Relaxed structures: Fm-3m NbN(100) on I4/mmm Ba3In2O6(001)

2 cells of NbN(100) on 1 of Ba3In2O6(001), with [010] along [010]; the film is strained by −4.8% and −4.8% in the plane and +1.9% along its normal. The learned potential PET-MAD placed the film on the substrate, for up to three pairs of terminations. DFT then relaxed up to 6 Å on each side of the interface, with the rest of the substrate held and the rest of the film rigid, and the same atoms of each slab alone.

The interface (9 Ba, 6 In, 12 N, 12 Nb and 18 O atoms), relaxed in r2SCAN+rVV10:
57
Lattice="4.1927 0 0 0 4.1927 0 0 0 57.6" pbc="T T F"
O 2.092 2.101 6.83
Ba 0.002 4.19 7.151
In 2.096 2.098 8.889
O 2.096 0.001 9.29
O 4.192 2.096 9.287
Ba 4.192 4.191 11.098
O 2.096 0 12.911
O 0 2.096 12.911
In 2.096 2.096 13.306
Ba 0 0 15.05
O 2.096 2.096 15.387
O 0 0 17.596
Ba 2.096 2.096 17.933
In 0 0 19.678
O 2.096 0 20.072
O 0 2.096 20.072
Ba 2.096 2.096 21.878
O 2.096 0 23.684
O 0 2.096 23.684
In 0 0 24.078
Ba 2.096 2.096 25.822
O 0 0 26.16
O 2.096 2.096 28.368
Ba 0 0 28.706
In 2.096 2.096 30.45
O 2.096 0 30.844
O 0 2.096 30.844
Ba 0 0 32.555
O 2.097 0 34.542
O 0 2.097 34.542
In 2.097 2.097 34.694
Ba 0.002 0.005 36.372
O 2.094 2.085 36.907
Nb 2.094 2.083 38.904
N 4.19 2.08 38.937
N 2.093 4.179 38.937
Nb 4.19 4.178 39.589
Nb 4.19 2.079 41.453
Nb 2.093 4.177 41.452
N 2.093 2.079 41.841
N 4.19 4.176 41.792
N 4.19 2.078 43.635
N 2.093 4.176 43.635
Nb 2.094 2.078 44.239
Nb 4.19 4.176 44.256
N 2.092 2.081 46.495
Nb 4.189 2.082 46.494
Nb 2.092 4.179 46.494
N 4.188 4.178 46.495
N 4.191 2.08 48.693
N 2.095 4.176 48.693
Nb 2.095 2.082 48.974
Nb 4.192 4.178 48.974
Nb 0.007 2.078 50.906
Nb 2.103 4.174 50.906
N 2.103 2.079 51.239
N 0.007 4.175 51.239

The strained slab of Fm-3m NbN(100) alone (12 N and 12 Nb atoms), relaxed in r2SCAN+rVV10:
24
Lattice="4.1927 0 0 0 4.1927 0 0 0 25.6" pbc="T T F"
N 4.184 2.04 6.407
N 2.087 4.136 6.406
Nb 2.087 2.039 6.903
Nb 4.184 4.136 6.903
Nb 4.184 2.04 8.879
Nb 2.087 4.136 8.879
N 2.087 2.04 9.178
N 4.184 4.136 9.178
N 4.184 2.04 11.085
N 2.087 4.136 11.084
Nb 2.087 2.039 11.696
Nb 4.184 4.137 11.696
N 2.087 2.038 13.919
Nb 4.184 2.039 13.916
Nb 2.087 4.136 13.916
N 4.183 4.135 13.919
N 4.186 2.037 16.116
N 2.09 4.133 16.116
Nb 2.09 2.039 16.397
Nb 4.187 4.135 16.397
Nb 0.002 2.035 18.329
Nb 2.098 4.131 18.329
N 2.098 2.036 18.662
N 0.001 4.132 18.662
